Relaxed structures: AgIn3As2S2

In AgIn3As2S2, one As atom in 8 was replaced by P or Se. All runs used one cell of 32 atoms, in which the atoms and the lattice relaxed.

AgIn3As2S2 (P-4m2), relaxed in r2SCAN+rVV10:
{"group": "P-4m2", "cell": {"a": 4.208, "c": 11.812}, "sites": [["Ag", "1a", 0, 0, 0], ["As", "2g", 0, 0.5, 0.6312], ["In", "1d", 0, 0, 0.5], ["In", "2f", 0.5, 0.5, 0.2385], ["S", "2g", 0, 0.5, 0.1211]]}

P substituting for As in AgIn3As2S2 (P-4m2), 1 in 8, relaxed in r2SCAN:
32
Lattice="0 8.4264 0 -8.4248 0 0 -4.2124 4.2132 11.8856" pbc="T T T"
Ag -4.212 0.011 0.026
Ag -4.212 4.202 0.026
S -6.332 4.2 1.468
S -2.093 4.2 1.468
S -6.332 8.439 1.468
S -2.093 8.439 1.468
In -6.323 6.32 2.844
In -2.102 6.32 2.844
In -6.358 2.107 2.884
In -2.067 2.107 2.884
P -8.425 2.107 4.385
As -4.212 2.107 4.386
As -8.425 6.32 4.395
As -4.212 6.32 4.388
In -8.425 4.167 5.902
In -4.212 4.21 5.945
In -4.212 8.429 5.945
In -8.425 8.472 5.902
As -10.518 4.2 7.484
As -6.331 4.2 7.484
As -10.518 8.44 7.484
As -6.331 8.44 7.484
In -10.514 6.32 9.015
In -6.335 6.32 9.015
In -10.527 10.533 9.052
In -6.322 10.533 9.052
S -8.425 6.32 10.433
S -4.212 6.32 10.393
S -4.212 10.533 10.442
S -8.425 10.533 10.458
Ag -4.212 4.233 11.873
Ag -4.212 8.407 11.873

P substituting for As in AgIn3As2S2 (P-4m2), 1 in 8, relaxed in PBEsol:
32
Lattice="0 8.3935 0 -8.3941 0 0 -4.1971 4.1968 11.7258" pbc="T T T"
Ag -4.197 0.01 0.025
Ag -4.197 4.187 0.025
S -6.307 4.183 1.389
S -2.087 4.183 1.389
S -6.307 8.407 1.389
S -2.087 8.407 1.389
In -6.336 2.098 2.812
In -2.058 2.098 2.812
In -6.3 6.295 2.771
In -2.094 6.295 2.771
P -8.394 2.098 4.308
As -4.197 2.098 4.31
As -8.394 6.295 4.32
As -4.197 6.295 4.313
In -8.394 4.148 5.82
In -8.394 8.442 5.82
In -4.197 4.194 5.866
In -4.197 8.397 5.866
As -10.479 4.183 7.399
As -6.309 4.183 7.399
As -10.479 8.407 7.399
As -6.309 8.407 7.399
In -10.475 6.295 8.928
In -6.313 6.295 8.928
In -10.489 10.492 8.966
In -6.299 10.492 8.966
S -4.197 6.295 10.312
S -8.394 6.295 10.353
S -8.394 10.492 10.377
S -4.197 10.492 10.361
Ag -4.197 4.215 11.715
Ag -4.197 8.375 11.715

P substituting for As in AgIn3As2S2 (P-4m2), 1 in 8, relaxed in r2SCAN+rVV10:
32
Lattice="0 8.3942 0 -8.3926 0 0 -4.1963 4.1971 11.8033" pbc="T T T"
Ag -4.196 0.012 0.028
Ag -4.196 4.185 0.028
S -6.308 4.184 1.444
S -2.084 4.184 1.444
S -6.308 8.407 1.444
S -2.084 8.407 1.444
In -6.299 6.296 2.816
In -2.093 6.296 2.816
In -6.333 2.099 2.855
In -2.059 2.099 2.855
P -8.393 2.099 4.349
As -4.196 2.099 4.351
As -8.393 6.296 4.361
As -4.196 6.296 4.353
In -8.393 4.151 5.861
In -4.196 4.194 5.905
In -8.393 8.44 5.861
In -4.196 8.397 5.905
As -10.477 4.183 7.437
As -6.308 4.183 7.437
As -10.477 8.408 7.437
As -6.308 8.408 7.437
In -10.473 6.296 8.959
In -6.312 6.296 8.959
In -10.487 10.493 9
In -6.298 10.493 9
S -4.196 6.296 10.331
S -8.393 6.296 10.374
S -8.393 10.493 10.4
S -4.196 10.493 10.384
Ag -4.196 4.219 11.789
Ag -4.196 8.372 11.789

Se substituting for As in AgIn3As2S2 (P-4m2), 1 in 8, relaxed in r2SCAN:
32
Lattice="0 8.4991 0 -8.4962 0 0 -4.2481 4.2495 11.9017" pbc="T T T"
Ag -4.248 0.006 0.015
Ag -4.248 4.243 0.015
S -6.394 4.252 1.441
S -2.102 4.252 1.441
S -6.394 8.497 1.441
S -2.102 8.497 1.441
In -6.286 2.125 2.765
In -2.21 2.125 2.765
In -6.355 6.374 2.827
In -2.141 6.374 2.827
Se -8.496 2.125 4.382
As -4.248 2.125 4.422
As -8.496 6.374 4.357
As -4.248 6.374 4.387
In -8.496 4.325 6.011
In -4.248 4.269 5.958
In -8.496 8.423 6.011
In -4.248 8.48 5.958
As -10.63 4.239 7.522
As -6.362 4.239 7.522
As -10.63 8.51 7.522
As -6.362 8.51 7.522
In -10.611 6.374 9.072
In -6.381 6.374 9.072
In -10.611 10.624 9.092
In -6.382 10.624 9.092
S -4.248 6.374 10.435
S -8.496 6.374 10.462
S -8.496 10.624 10.48
S -4.248 10.624 10.454
Ag -4.248 4.259 11.858
Ag -4.248 8.489 11.858

Se substituting for As in AgIn3As2S2 (P-4m2), 1 in 8, relaxed in PBEsol:
32
Lattice="0 8.4662 0 -8.4517 0 0 -4.2259 4.2331 11.741" pbc="T T T"
Ag -4.226 0.008 0.021
Ag -4.226 4.225 0.021
S -6.362 4.234 1.363
S -2.09 4.234 1.363
S -6.362 8.465 1.363
S -2.09 8.465 1.363
In -6.254 2.117 2.698
In -2.198 2.117 2.698
In -6.321 6.35 2.752
In -2.13 6.35 2.752
Se -8.452 2.117 4.312
As -8.452 6.35 4.28
As -4.226 6.35 4.312
As -4.226 2.117 4.354
In -8.452 4.307 5.925
In -4.226 4.254 5.877
In -8.452 8.392 5.925
In -4.226 8.445 5.877
As -10.574 4.22 7.436
As -6.33 4.22 7.436
As -10.574 8.479 7.436
As -6.33 8.479 7.436
In -10.552 6.35 8.976
In -6.351 6.35 8.976
In -10.553 10.583 9.004
In -6.35 10.583 9.004
S -4.226 6.35 10.346
S -8.452 6.35 10.379
S -8.452 10.583 10.404
S -4.226 10.583 10.372
Ag -4.226 4.244 11.696
Ag -4.226 8.455 11.696

Se substituting for As in AgIn3As2S2 (P-4m2), 1 in 8, relaxed in r2SCAN+rVV10:
32
Lattice="0 8.4662 0 -8.4648 0 0 -4.2324 4.2331 11.8091" pbc="T T T"
Ag -4.232 0.008 0.021
Ag -4.232 4.225 0.021
S -6.373 4.235 1.415
S -2.092 4.235 1.415
S -6.373 8.464 1.415
S -2.092 8.464 1.415
In -6.263 2.117 2.735
In -2.202 2.117 2.735
In -6.331 6.35 2.795
In -2.134 6.35 2.795
Se -8.465 2.117 4.342
As -8.465 6.35 4.316
As -4.232 6.35 4.348
As -4.232 2.117 4.385
In -4.232 4.253 5.914
In -4.232 8.446 5.914
In -8.465 4.308 5.962
In -8.465 8.391 5.962
As -10.589 4.221 7.468
As -6.34 4.221 7.468
As -10.589 8.478 7.468
As -6.34 8.478 7.468
In -10.57 6.35 9.009
In -6.36 6.35 9.009
In -10.57 10.583 9.033
In -6.36 10.583 9.033
S -8.465 6.35 10.394
S -4.232 6.35 10.362
S -8.465 10.583 10.418
S -4.232 10.583 10.386
Ag -4.232 4.244 11.763
Ag -4.232 8.455 11.763
